Relaxed surfaces of HfKAlSiN4 (P21/m)

Miller indices refer to the conventional cell with roughly a = 5.4 Å, b = 3.1 Å, c = 11.5 Å, beta = 90.3°. A slab's termination, or an adsorbate's site, needn't be the most stable one. Unless it was free, the lattice is the bulk crystal's, which may come from another functional.

A (001) slab (2 Al, 2 Hf, 2 K, 8 N and 2 Si atoms), relaxed in r2SCAN+rVV10:
16
Lattice="3.1146 0 0 0 5.4191 0 0 0 27.1113" pbc="T T F"
K 0.779 1.419 7.977
N 2.336 0.574 9.981
N 0.779 3.08 10.065
Si 2.336 2.245 10.625
Al 0.779 4.989 10.572
N 2.336 2.265 12.348
N 0.779 4.964 12.42
Hf 2.336 4.083 13.542
Hf 0.779 1.336 13.569
N 2.336 0.455 14.692
N 0.779 3.154 14.764
Al 2.336 0.43 16.54
Si 0.779 3.174 16.486
N 2.336 2.339 17.046
N 0.779 4.845 17.131
K 2.336 4 19.134

A (101) slab (6 Al, 6 Hf, 6 K, 24 N and 6 Si atoms), relaxed in r2SCAN+rVV10:
48
Lattice="3.1146 0 0 0 12.7269 0 0 0 28.5975" pbc="T T F"
K 0.779 6.088 7.535
N 0.779 10.608 7.915
Hf 2.336 11.924 8.119
N 0.779 0.805 8.265
Al 0.779 2.59 8.282
N 2.336 8.185 8.357
N 2.336 3.602 8.517
Si 0.779 9.04 8.688
N 2.336 11.921 10.178
Si 2.336 3.736 10.304
Hf 0.779 0.548 10.53
N 0.779 9.303 10.519
K 2.336 6.929 10.608
N 0.779 4.563 10.818
N 2.336 2.098 10.859
Al 2.336 10.243 11.006
N 0.779 0.252 12.669
Al 0.779 4.834 12.772
K 0.779 8.14 13.047
N 2.336 10.575 12.98
Hf 2.336 1.758 13.063
N 0.779 3.131 13.425
N 2.336 5.785 13.355
Si 0.779 11.441 13.473
Si 2.336 5.932 15.124
N 2.336 1.516 15.173
N 0.779 11.589 15.243
Hf 0.779 2.889 15.534
N 0.779 6.799 15.617
K 2.336 9.233 15.55
Al 2.336 12.54 15.825
N 2.336 4.395 15.929
Al 0.779 7.131 17.591
N 0.779 2.549 17.738
N 2.336 0.084 17.779
K 0.779 10.445 17.989
Hf 2.336 4.099 18.067
N 2.336 8.071 18.078
Si 0.779 0.911 18.294
N 0.779 5.453 18.419
Si 2.336 8.334 19.91
N 0.779 1.045 20.08
N 0.779 9.189 20.241
Al 2.336 2.057 20.316
N 2.336 3.841 20.333
Hf 0.779 5.449 20.478
N 2.336 6.766 20.682
K 2.336 11.286 21.062

A (11-3) slab (10 Al, 10 Hf, 10 K, 40 N and 10 Si atoms), relaxed in r2SCAN+rVV10:
80
Lattice="6.2504 0 0 1.5619 14.0544 0 0 0 26.6365" pbc="T T F"
K 3.82 13.324 7.072
Al 3.908 5.486 8.446
Si 0.794 5.501 8.467
N 2.27 6.367 8.467
N 3.893 0.867 8.568
N 0.773 3.829 8.602
N 5.552 6.405 8.612
N 0.81 0.802 8.794
Hf 5.462 2.122 8.85
N 3.949 3.743 8.807
Hf 2.36 2.198 8.852
K 2.343 10.168 9.269
K 5.489 10.155 9.505
N 7.135 12.442 9.623
N 3.839 12.506 9.654
Si 2.328 13.383 9.843
Al 5.522 13.42 9.799
Al 2.336 6.991 10.304
Si 5.518 6.982 10.345
N 4.004 7.901 10.738
N 6.974 7.904 10.654
N 2.357 2.444 10.858
N 5.486 2.363 10.916
Hf 3.92 3.867 11.026
Hf 0.808 3.874 11.107
N 5.493 5.422 11.14
N 2.378 5.335 11.15
N 0.716 0.021 11.636
N 4.017 0.018 11.657
Al 2.392 0.935 11.982
Si 5.466 0.932 11.985
K 7.07 11.647 12.165
K 3.927 11.675 12.179
Si 3.972 8.429 12.489
Al 7.039 8.431 12.467
N 5.423 9.361 12.828
N 2.459 9.345 12.915
N 0.81 3.987 13.134
N 3.944 3.919 13.204
Hf 2.383 5.444 13.29
Hf 5.504 5.427 13.347
N 3.943 6.951 13.432
N 0.827 6.884 13.503
N 5.429 1.526 13.722
N 2.464 1.509 13.808
Si 3.915 2.441 14.148
Al 0.848 2.439 14.17
K 5.522 13.25 14.457
K 2.379 13.278 14.472
Si 2.421 9.939 14.652
Al 5.495 9.935 14.655
N 7.171 10.85 15.001
N 3.87 10.853 14.979
N 2.394 5.449 15.497
N 5.509 5.536 15.486
Hf 0.828 6.997 15.53
Hf 3.967 7.003 15.611
N 2.401 8.508 15.72
N 5.53 8.427 15.778
N 3.883 2.97 15.898
N 0.913 2.966 15.983
Si 2.369 3.888 16.291
Al 5.551 3.88 16.333
Al 3.927 11.505 16.837
Si 7.121 11.541 16.793
N 5.61 12.419 16.983
N 2.314 12.483 17.013
K 2.398 0.715 17.131
K 5.544 0.703 17.368
N 3.938 7.128 17.83
Hf 2.425 8.748 17.787
Hf 5.527 8.672 17.784
N 7.077 10.069 17.843
N 2.335 4.466 18.025
N 0.863 7.041 18.035
N 3.994 10.004 18.068
N 5.618 4.503 18.17
Si 0.842 5.37 18.17
Al 3.979 5.385 18.19
K 5.629 11.601 19.564

A (010) slab (8 Al, 8 Hf, 8 K, 32 N and 8 Si atoms), relaxed in r2SCAN+rVV10:
64
Lattice="5.4191 0 0 -0.0374 11.4978 0 0 0 26.4611" pbc="T T F"
K 3.979 5.666 7.115
N 0.357 1.11 7.592
N 2.379 10.168 7.704
Hf 4.049 0.025 7.758
N 0.536 7.841 8.001
Al 0.684 2.788 8.131
N 2.27 3.656 8.1
Si 1.961 8.653 8.247
Hf 1.282 11.493 9.119
N 3.169 1.189 9.186
N 4.891 10.403 9.177
Si 3.205 2.976 9.343
K 1.292 5.723 9.3
N 4.896 3.54 9.364
Al 4.901 8.548 9.365
N 3.027 7.978 9.503
N 0.494 1.089 10.782
K 4.03 5.748 10.755
Al 0.467 2.917 10.927
N 2.204 10.287 10.855
Hf 4.034 11.494 10.875
N 2.384 3.477 10.966
N 0.46 7.969 10.969
Si 2.136 8.571 11.006
Hf 1.337 0.012 12.397
N 3.183 1.196 12.421
Si 3.236 2.92 12.439
N 4.915 3.545 12.445
N 4.897 10.406 12.425
K 1.334 5.725 12.451
N 3.002 7.998 12.497
Al 4.918 8.582 12.479
N 0.485 1.092 14.036
Al 0.464 2.916 13.982
N 2.38 3.5 13.964
K 4.047 5.773 14.01
N 0.467 7.953 14.016
Si 2.146 8.577 14.022
N 2.198 10.302 14.04
Hf 4.044 11.486 14.064
Si 3.246 2.926 15.455
N 4.922 3.528 15.492
N 2.998 8.021 15.495
Al 4.915 8.581 15.534
Hf 1.347 0.004 15.586
N 3.177 1.211 15.606
K 1.352 5.75 15.706
N 4.888 10.408 15.679
N 2.354 3.52 16.959
Al 0.48 2.95 17.097
N 0.486 7.958 17.097
Si 2.177 8.522 17.118
K 4.09 5.775 17.161
Hf 4.1 0.005 17.342
N 0.491 1.095 17.284
N 2.213 10.309 17.275
Si 3.42 2.845 18.214
Al 4.697 8.71 18.33
N 3.112 7.841 18.361
N 4.846 3.657 18.46
Hf 1.333 11.473 18.703
N 3.002 1.33 18.757
N 5.024 10.388 18.869
K 1.402 5.831 19.346

A (102) slab (6 Al, 6 Hf, 6 K, 24 N and 6 Si atoms), relaxed in r2SCAN+rVV10:
48
Lattice="3.1146 0 0 0 15.8266 0 0 0 28.0483" pbc="T T F"
K 2.336 5.712 7.71
Al 0.779 2.085 8.228
N 2.336 3.106 8.193
N 0.779 0.379 8.753
Hf 2.336 14.651 9.123
N 0.779 13.322 9.32
Si 2.336 3.769 9.855
N 0.779 4.75 10.003
N 2.336 11.177 10.517
K 0.779 8.852 10.647
Si 0.779 12.097 10.565
N 2.336 2.4 10.869
Hf 0.779 0.838 11.046
N 2.336 15.273 11.081
Al 0.779 5.674 11.757
N 2.336 6.729 12.035
N 0.779 12.908 12.199
Al 2.336 13.946 12.408
N 0.779 4.221 12.917
N 0.779 1.232 13.14
Hf 2.336 2.789 13.061
K 2.336 10.662 13.078
Si 2.336 7.438 13.649
N 0.779 8.394 13.884
N 2.336 14.881 14.164
Si 0.779 0.01 14.399
N 2.336 6.216 14.908
Hf 0.779 4.659 14.987
K 0.779 12.613 14.971
N 2.336 3.227 15.131
Al 0.779 9.328 15.641
N 2.336 10.366 15.849
N 0.779 0.719 16.014
Al 2.336 1.773 16.291
Hf 2.336 6.609 17.002
N 0.779 8.002 16.968
N 0.779 5.048 17.18
K 2.336 14.422 17.402
Si 2.336 11.178 17.483
N 0.779 12.097 17.532
N 2.336 2.698 18.045
Si 0.779 3.678 18.193
N 2.336 9.952 18.729
Hf 0.779 8.623 18.926
N 2.336 7.069 19.296
Al 2.336 5.363 19.82
N 0.779 4.341 19.856
K 0.779 1.736 20.338

A (011) slab (8 Al, 8 Hf, 8 K, 32 N and 8 Si atoms), relaxed in r2SCAN+rVV10 with the first 26 atoms held:
64
Lattice="5.4191 0 0 -0.0374 11.9122 0 0 0 27.955" pbc="T T F"
K 1.336 5.319 11.716
Hf 4.043 11.3 11.722
N 0.464 0.465 12.014
N 3.053 7.475 12.3
Al 0.407 2.214 12.488
Al 4.974 8.069 12.461
N 2.329 2.808 12.649
N 4.918 9.819 12.935
K 4.046 4.964 13.233
Hf 1.302 10.896 13.226
N 3.149 0.17 13.548
N 0.517 7.03 13.793
Si 3.19 1.82 13.995
Si 2.192 7.649 13.96
N 4.865 2.44 14.163
N 2.233 9.299 14.407
K 1.336 4.505 14.722
Hf 4.043 10.486 14.729
N 0.427 11.563 15.02
N 3.053 6.661 15.306
Al 0.407 1.4 15.494
Al 4.974 7.255 15.467
N 2.329 1.994 15.655
N 4.918 9.004 15.941
K 4.046 4.15 16.239
Hf 1.302 10.081 16.233
K 1.666 6.115 7.888
N 0.623 8.493 8.01
N 2.376 10.863 8.349
Si 2.027 9.236 8.447
Hf 4.052 0.215 8.73
N 0.36 1.31 8.84
N 3.089 8.26 9.465
Al 4.962 8.819 9.469
Al 0.663 2.791 9.777
N 4.893 10.685 9.814
N 2.242 3.683 9.914
K 4.118 5.744 9.943
Hf 1.291 11.733 10.056
N 3.154 1.001 10.407
N 0.508 7.872 10.864
Si 3.168 2.692 10.986
Si 2.179 8.429 11.045
N 4.864 3.231 11.147
N 2.21 10.14 11.377
N 3.134 11.241 16.578
N 0.518 6.238 16.808
Si 3.203 1.04 16.91
Si 2.214 6.777 16.969
N 4.874 1.597 17.091
N 2.228 8.468 17.548
Hf 4.053 9.648 17.899
K 1.264 3.725 18.012
N 3.139 5.786 18.041
N 0.452 10.696 18.141
Al 4.718 6.678 18.178
Al 0.419 0.65 18.487
N 2.293 1.209 18.49
N 5.022 8.159 19.115
Hf 1.329 9.254 19.225
Si 3.355 0.233 19.508
N 2.968 10.518 19.606
N 4.759 0.976 19.945
K 3.716 3.354 20.067
